Relaxed structures: Fm-3m Au(111) on Pbcn W2C(010)

10 cells of Au(111) on 3 of W2C(010), with [1-21] along [001]; the film is strained by +3.1% and −2.9% in the plane and −0.2% along its normal. The learned potential PET-MAD placed the film on the substrate, for up to three pairs of terminations. DFT then relaxed up to 6 Å on each side of the interface, with the rest of the substrate held and the rest of the film rigid, and the same atoms of each slab alone.

The interface (Au50C24W48), relaxed in r2SCAN+rVV10:
122
Lattice="0 5.1941 0 -14.1144 0 0 0 0 35.84" pbc="T T F"
C -11.766 1.294 6.716
C -7.061 1.294 6.716
C -2.356 1.294 6.716
W -10.509 2.858 7.058
W -5.804 2.858 7.058
W -1.1 2.858 7.058
W -13.016 4.918 7.06
W -8.311 4.918 7.06
W -3.607 4.918 7.06
W -10.494 0.4 8.28
W -5.789 0.4 8.28
W -1.085 0.4 8.28
W -13.027 2.187 8.281
W -8.322 2.187 8.281
W -3.617 2.187 8.281
C -11.76 3.89 8.289
C -7.056 3.89 8.289
C -2.351 3.89 8.289
C -9.409 1.295 9.871
C -4.705 1.295 9.871
C 0 1.295 9.871
W -10.627 3.035 9.876
W -5.922 3.035 9.876
W -1.218 3.035 9.876
W -12.899 4.747 9.873
W -8.194 4.747 9.873
W -3.489 4.747 9.873
C -9.409 3.893 11.347
C -4.705 3.893 11.347
C 0 3.893 11.347
W -10.626 0.425 11.351
W -5.921 0.425 11.351
W -1.216 0.425 11.351
W -12.9 2.166 11.351
W -8.195 2.166 11.351
W -3.49 2.166 11.351
C -11.755 1.296 12.907
C -7.058 1.297 12.915
C -2.362 1.296 12.908
W -10.547 3.026 12.893
W -5.845 3.023 12.899
W -1.147 3.026 12.885
W -12.971 4.762 12.885
W -8.27 4.763 12.899
W -3.57 4.761 12.896
W -10.534 0.445 14.378
W -5.821 0.445 14.372
W -1.132 0.442 14.361
W -3.583 2.15 14.38
W -12.986 2.151 14.359
W -8.294 2.151 14.372
C -11.753 3.89 14.382
C -7.057 3.894 14.387
C -2.365 3.9 14.385
W -5.953 3.007 15.938
W -1.24 2.987 15.904
W -12.878 4.802 15.902
W -8.164 4.779 15.936
C -9.421 1.289 16.008
C -4.692 1.308 16.012
C -0.005 1.297 15.993
W -10.666 2.999 15.954
W -3.449 4.792 15.96
W -12.865 2.346 17.237
W -10.683 0.245 17.275
W -1.25 0.248 17.252
W -5.953 0.309 17.269
W -8.173 2.286 17.28
W -3.433 2.352 17.285
C 0 3.894 17.442
C -9.373 3.898 17.49
C -4.748 3.894 17.491
Au -12.628 1.095 19.535
Au -1.527 1.513 19.543
Au -11.35 3.738 19.542
Au -2.786 4.09 19.546
Au -9.85 1.322 19.639
Au -7.072 1.285 19.551
Au -4.311 1.286 19.637
Au -5.648 3.841 19.589
Au -0.003 3.885 19.631
Au -8.497 3.957 19.602
Au -0.026 0.421 21.907
Au -7.068 2.987 21.93
Au -11.301 0.335 21.972
Au -8.474 0.389 21.988
Au -5.667 0.385 21.975
Au -2.839 0.425 21.993
Au -12.723 2.95 21.954
Au -9.897 2.978 21.991
Au -4.229 3.014 21.959
Au -1.427 3.028 21.984
Au -11.293 2.071 24.317
Au -8.471 2.071 24.317
Au -5.648 2.071 24.317
Au -2.825 2.071 24.317
Au -0.002 2.071 24.317
Au -12.705 4.668 24.317
Au -9.882 4.668 24.317
Au -7.059 4.668 24.317
Au -4.236 4.668 24.317
Au -1.413 4.668 24.317
Au -12.704 1.186 26.68
Au -9.881 1.186 26.68
Au -7.058 1.186 26.68
Au -4.236 1.186 26.68
Au -1.413 1.186 26.68
Au -11.293 3.783 26.68
Au -8.47 3.783 26.68
Au -5.647 3.783 26.68
Au -2.824 3.783 26.68
Au -0.001 3.783 26.68
Au -11.291 0.304 29.103
Au -8.468 0.304 29.103
Au -5.646 0.304 29.103
Au -2.823 0.304 29.103
Au 0 0.304 29.103
Au -12.703 2.901 29.103
Au -9.88 2.901 29.103
Au -7.057 2.901 29.103
Au -4.234 2.901 29.103
Au -1.411 2.901 29.103

The strained slab of Fm-3m Au(111) alone (Au50), relaxed in r2SCAN+rVV10:
50
Lattice="0 5.1941 0 -14.1144 0 0 0 0 23.04" pbc="T T F"
Au -12.722 1.31 6.827
Au -9.899 1.309 6.827
Au -7.076 1.313 6.827
Au -4.253 1.312 6.827
Au -1.43 1.312 6.827
Au -11.31 3.906 6.827
Au -8.487 3.908 6.827
Au -5.664 3.91 6.827
Au -2.841 3.909 6.827
Au -0.018 3.909 6.827
Au -11.313 0.4 9.194
Au -8.489 0.402 9.194
Au -5.667 0.402 9.194
Au -2.844 0.402 9.194
Au -0.021 0.4 9.194
Au -12.724 2.997 9.194
Au -9.901 2.998 9.194
Au -7.078 2.999 9.194
Au -4.255 2.999 9.194
Au -1.432 2.998 9.194
Au -11.314 2.1 11.523
Au -8.491 2.1 11.523
Au -5.668 2.1 11.523
Au -2.845 2.1 11.523
Au -0.022 2.1 11.523
Au -12.725 4.697 11.523
Au -9.902 4.697 11.523
Au -7.08 4.697 11.523
Au -4.257 4.697 11.523
Au -1.434 4.697 11.523
Au -12.725 1.215 13.887
Au -9.902 1.215 13.887
Au -7.079 1.215 13.887
Au -4.256 1.215 13.887
Au -1.433 1.215 13.887
Au -11.313 3.812 13.887
Au -8.49 3.812 13.887
Au -5.668 3.812 13.887
Au -2.845 3.812 13.887
Au -0.022 3.812 13.887
Au -11.312 0.332 16.309
Au -8.489 0.332 16.309
Au -5.666 0.332 16.309
Au -2.843 0.332 16.309
Au -0.02 0.332 16.309
Au -12.723 2.929 16.309
Au -9.9 2.929 16.309
Au -7.077 2.929 16.309
Au -4.255 2.929 16.309
Au -1.432 2.929 16.309

The interface (Au50C24W48), relaxed in r2SCAN+rVV10:
122
Lattice="0 5.1941 0 -14.1144 0 0 0 0 35.84" pbc="T T F"
C -11.767 3.896 6.678
C -7.062 3.896 6.678
C -2.357 3.896 6.678
W -10.771 0.396 6.965
W -6.066 0.396 6.965
W -1.361 0.396 6.965
W -12.745 2.192 6.968
W -8.04 2.192 6.968
W -3.335 2.192 6.968
C -9.411 1.294 8.305
C -4.706 1.294 8.305
C -0.001 1.294 8.305
W -10.602 3.009 8.312
W -5.897 3.009 8.312
W -1.192 3.009 8.312
W -12.921 4.775 8.314
W -8.216 4.775 8.314
W -3.511 4.775 8.314
W -10.614 0.425 9.834
W -5.91 0.425 9.834
W -1.205 0.425 9.834
W -12.911 2.167 9.832
W -8.207 2.167 9.832
W -3.502 2.167 9.832
C -9.41 3.893 9.821
C -4.705 3.893 9.821
C 0 3.893 9.821
W -10.549 3.02 11.345
W -5.844 3.02 11.345
W -1.139 3.02 11.345
W -12.976 4.77 11.347
W -8.271 4.77 11.347
W -3.566 4.77 11.347
C -11.762 1.299 11.372
C -7.057 1.299 11.372
C -2.352 1.299 11.372
W -5.859 0.403 12.843
W -3.557 2.186 12.839
C -7.074 3.891 12.837
C -2.344 3.895 12.832
W -10.567 0.413 12.859
W -1.145 0.42 12.85
W -12.96 2.185 12.854
W -8.265 2.168 12.862
C -11.761 3.897 12.85
C -4.704 1.292 14.345
C -14.107 1.3 14.364
C -9.435 1.288 14.383
W -10.636 3.015 14.428
W -5.919 3.005 14.376
W -1.204 3.025 14.397
W -12.897 4.772 14.433
W -8.215 4.761 14.409
W -3.49 4.772 14.379
W -5.892 0.375 15.819
W -1.219 0.413 15.817
W -8.195 2.17 15.832
W -3.522 2.191 15.831
W -10.585 0.435 15.946
W -12.928 2.184 15.854
C -4.706 3.883 15.936
C -9.404 3.875 15.976
C -0.013 3.9 15.979
W -5.986 2.913 17.296
W -10.743 3.021 17.337
W -1.392 3.049 17.317
W -8.037 4.72 17.334
W -3.417 4.838 17.29
C -7.054 1.248 17.416
C -2.328 1.31 17.433
W -12.821 4.764 17.375
C -11.861 1.327 17.522
Au -10.056 0.789 18.99
Au -4.591 1.277 19.426
Au -8.987 3.461 19.546
Au -1.761 1.199 19.584
Au -13.037 1.323 19.6
Au -7.365 1.26 19.629
Au -0.328 3.914 19.581
Au -3.182 3.74 19.665
Au -6.054 3.971 19.682
Au -11.715 3.813 19.771
Au -8.891 0.279 21.839
Au -6.052 0.345 22.027
Au -3.242 0.325 21.954
Au -0.4 0.332 21.961
Au -11.672 0.351 21.982
Au -10.283 2.85 22
Au -13.118 2.923 22.031
Au -7.478 2.914 21.984
Au -4.643 2.9 21.971
Au -1.804 2.902 21.986
Au -11.711 1.997 24.328
Au -8.888 1.997 24.328
Au -6.066 1.997 24.328
Au -3.243 1.997 24.328
Au -0.42 1.997 24.328
Au -13.123 4.594 24.328
Au -10.3 4.594 24.328
Au -7.477 4.594 24.328
Au -4.654 4.594 24.328
Au -1.831 4.594 24.328
Au -13.122 1.112 26.691
Au -10.299 1.112 26.691
Au -7.476 1.112 26.691
Au -4.653 1.112 26.691
Au -1.83 1.112 26.691
Au -11.71 3.709 26.691
Au -8.888 3.709 26.691
Au -6.065 3.709 26.691
Au -3.242 3.709 26.691
Au -0.419 3.709 26.691
Au -11.709 0.229 29.113
Au -8.886 0.229 29.113
Au -6.063 0.229 29.113
Au -3.24 0.229 29.113
Au -0.417 0.229 29.113
Au -13.12 2.826 29.113
Au -10.297 2.826 29.113
Au -7.475 2.826 29.113
Au -4.652 2.826 29.113
Au -1.829 2.826 29.113
